Relaxed surfaces of Os2GeSP2 (Pm)

Miller indices refer to the conventional cell with roughly a = 5.2 Å, b = 2.9 Å, c = 6.0 Å, beta = 89.0°. A slab's termination, or an adsorbate's site, needn't be the most stable one. Unless it was free, the lattice is the bulk crystal's, which may come from another functional.

A (101) slab (4 Ge, 8 Os, 8 P and 4 S atoms), relaxed in r2SCAN with the first 10 atoms held:
24
Lattice="2.965 0 0 0 7.8541 0 0 0 29.9242" pbc="T T F"
P 1.483 7.048 12.114
Os 1.483 4.799 12.837
Os 0 0.862 13.021
P 1.483 2.586 13.764
Ge 0 5.282 14.815
S 0 7.616 15.109
P 1.483 2.55 16.074
Os 1.483 0.301 16.796
Os 0 4.219 16.981
P 1.483 5.942 17.723
S 0 0.304 7.379
P 1.483 3.65 8.361
Os 1.483 1.381 8.808
Os 0 5.301 9.156
P 1.483 7.053 9.855
Ge 0 1.869 10.808
S 0 4.243 11.144
Ge 0 0.8 18.778
S 0 3.144 19.093
P 1.483 5.94 19.995
Os 1.483 3.661 20.781
Os 0 7.551 20.94
P 1.483 1.451 21.499
Ge 0 5.261 22.291

A (010) slab (10 Ge, 20 Os, 20 P and 10 S atoms), relaxed in r2SCAN:
60
Lattice="5.9924 0 0 -0.1943 10.3794 0 0 0 29.2052" pbc="T T F"
Os 2.917 1.29 7.243
P 0.769 0.472 7.3
P 5.137 2.031 7.254
S 2.013 8.08 8.442
S 2.145 2.965 8.522
Ge 3.598 9.85 8.54
Os 5.906 3.671 8.745
Os -0.038 9.156 8.809
Ge 3.78 4.758 8.86
P 0.606 5.574 10.045
Os 2.777 6.536 10.127
P 5.064 7.343 10.078
P 0.689 0.439 10.215
Os 2.88 1.416 10.181
P 5.111 2.156 10.206
S 2.156 3.016 11.642
S 2.038 8.186 11.584
Ge 3.582 9.949 11.605
Os -0.039 3.859 11.673
Ge 3.72 4.79 11.691
Os 5.823 9.014 11.656
P 0.693 0.434 13.124
Os 2.859 1.392 13.126
P 5.139 2.151 13.127
P 0.59 5.639 13.113
Os 2.76 6.585 13.099
P 5.03 7.339 13.119
S 2.146 3.011 14.614
Os -0.055 3.852 14.607
Ge 3.703 4.779 14.628
S 2.049 8.201 14.591
Os -0.152 9.041 14.598
Ge 3.606 9.969 14.577
P 0.687 0.45 16.092
Os 2.857 1.395 16.106
P 5.128 2.149 16.087
P 0.596 5.624 16.081
Os 2.761 6.582 16.079
P 5.042 7.341 16.078
Os 5.92 3.824 17.549
Os -0.136 9.049 17.532
Ge 3.623 9.98 17.515
S 2.135 2.997 17.621
Ge 3.679 4.759 17.6
S 2.059 8.206 17.563
P 0.592 5.629 18.99
Os 2.782 6.606 19.024
P 5.014 7.345 18.999
Os 2.874 1.346 19.078
P 5.161 2.153 19.127
P 0.704 0.384 19.16
Ge 3.683 9.947 20.345
Os 0.059 3.966 20.397
Os 5.809 8.861 20.46
Ge 3.695 4.661 20.666
S 2.047 8.155 20.683
S 2.11 2.89 20.763
P 0.672 5.662 21.906
Os 2.82 6.48 21.962
P 5.04 7.221 21.951

A (001) slab (3 Ge, 6 Os, 6 P and 3 S atoms), relaxed in r2SCAN with the first 8 atoms held:
18
Lattice="2.965 0 0 0 5.1906 0 0 0 30.8509" pbc="T T F"
P 1.483 4.781 11.678
S 0 2.243 13.181
Os 1.483 3.878 13.861
Ge 0 0.509 14.772
P 1.483 3.155 16.148
Os 0 1.474 16.983
P 1.483 4.893 17.67
S 0 2.355 19.173
S 0 2.126 7.116
Os 1.483 3.627 8.025
Ge 0 0.353 8.76
P 1.483 3.03 10.175
Os 0 1.353 10.977
Os 1.483 3.99 19.834
Ge 0 0.604 20.757
P 1.483 3.259 22.176
Os 0 1.53 22.881
P 1.483 5.013 23.678

A (110) slab (5 Ge, 10 Os, 10 P and 5 S atoms), relaxed in r2SCAN with the first 6 atoms held:
30
Lattice="5.9778 0 0 0.0974 5.9916 0 0 0 25.5524" pbc="T T F"
Ge 4.949 3.829 12.339
P 2.004 5.206 12.351
Os 2.632 2.923 12.731
Os 5.689 0.054 12.797
P 3.416 0.744 13.199
S 0.477 2.247 13.213
P 5.038 5.166 7.302
Ge 1.958 3.846 7.39
Os 5.723 2.983 7.68
Os 2.923 5.964 7.759
P 0.544 0.745 7.902
S 3.565 2.189 7.914
Ge 0.451 3.807 9.816
P 3.488 5.176 9.793
Os 4.096 2.891 10.13
Os 1.187 0.049 10.261
P 4.905 0.711 10.61
S 1.972 2.21 10.644
P 0.522 5.214 14.904
Ge 3.453 3.866 14.962
Os 1.164 2.976 15.282
Os 4.256 0.089 15.364
P 1.944 0.759 15.724
S 4.986 2.266 15.81
P 4.893 5.298 17.63
Ge 1.878 3.919 17.679
Os 2.598 0.26 17.789
Os 5.559 2.948 17.839
P 0.413 0.845 18.214
S 3.457 2.349 18.621
